Relaxed surfaces of ThGa (I41/amd)

Miller indices refer to the conventional cell with roughly a = 4.2 Å, c = 22.4 Å. A slab's termination, or an adsorbate's site, needn't be the most stable one. Unless it was free, the lattice is the bulk crystal's, which may come from another functional.

A (001) slab (4 Ga and 4 Th atoms), relaxed in r2SCAN:
8
Lattice="4.255 0 0 0 4.255 0 0 0 24.5913" pbc="T T F"
Th 2.128 3.191 7.963
Ga 0 1.064 8.593
Ga 2.128 1.064 10.261
Th 0 3.191 11.074
Th 2.128 1.064 13.517
Ga 0 3.191 14.331
Ga 0 1.064 15.998
Th 2.128 3.191 16.629

A (001) slab with H added as an adsorbate (8 Ga, 1 H and 8 Th atoms), relaxed in r2SCAN with the first 8 atoms held:
17
Lattice="4.255 4.255 0 -4.255 4.255 0 0 0 24.5913" pbc="T T F"
Th -2.128 3.191 6.713
Th 2.128 3.191 6.713
Ga 0 1.064 7.343
Ga 0 5.319 7.343
Ga -2.128 5.319 9.011
Ga 2.128 5.319 9.011
Th 0 3.191 9.824
Th 0 7.446 9.824
Th -2.127 5.319 12.246
Th 2.128 5.319 12.247
Ga 0 3.192 13.083
Ga 0 7.447 13.09
Ga -0.003 1.196 14.72
Ga 0.003 5.187 14.72
Th -2.297 3.194 15.476
Th 2.298 3.188 15.476
H 0.001 7.447 16.671

A (001) slab with N added as an adsorbate (8 Ga, 1 N and 8 Th atoms), relaxed in r2SCAN with the first 8 atoms held:
17
Lattice="4.255 4.255 0 -4.255 4.255 0 0 0 24.5913" pbc="T T F"
Th -2.128 3.191 6.713
Th 2.128 3.191 6.713
Ga 0 1.064 7.343
Ga 0 5.319 7.343
Ga -2.128 5.319 9.011
Ga 2.128 5.319 9.011
Th 0 3.191 9.824
Th 0 7.446 9.824
Th -2.127 5.338 12.255
Th 2.126 5.338 12.255
Ga 0 7.44 13
Ga 0 3.282 13.103
Ga 0 1.153 14.502
Ga 0 5.273 14.763
Th -2.355 3.334 15.518
Th 2.355 3.334 15.519
N 0 8.492 16.189

A (001) slab with N added as an adsorbate (8 Ga, 1 N and 8 Th atoms), relaxed in r2SCAN with the first 8 atoms held:
17
Lattice="4.255 4.255 0 -4.255 4.255 0 0 0 24.5913" pbc="T T F"
Th -2.128 3.191 6.713
Th 2.128 3.191 6.713
Ga 0 1.064 7.343
Ga 0 5.319 7.343
Ga -2.128 5.319 9.011
Ga 2.128 5.319 9.011
Th 0 3.191 9.824
Th 0 7.446 9.824
Th -2.128 5.321 12.254
Th 2.127 5.317 12.254
Ga 0.001 7.446 12.991
Ga -0.003 3.191 13.095
Ga -0.003 0.906 14.608
Ga -0.003 5.476 14.608
Th -1.867 3.191 15.664
Th 1.857 3.191 15.667
N -0.006 3.191 16.65
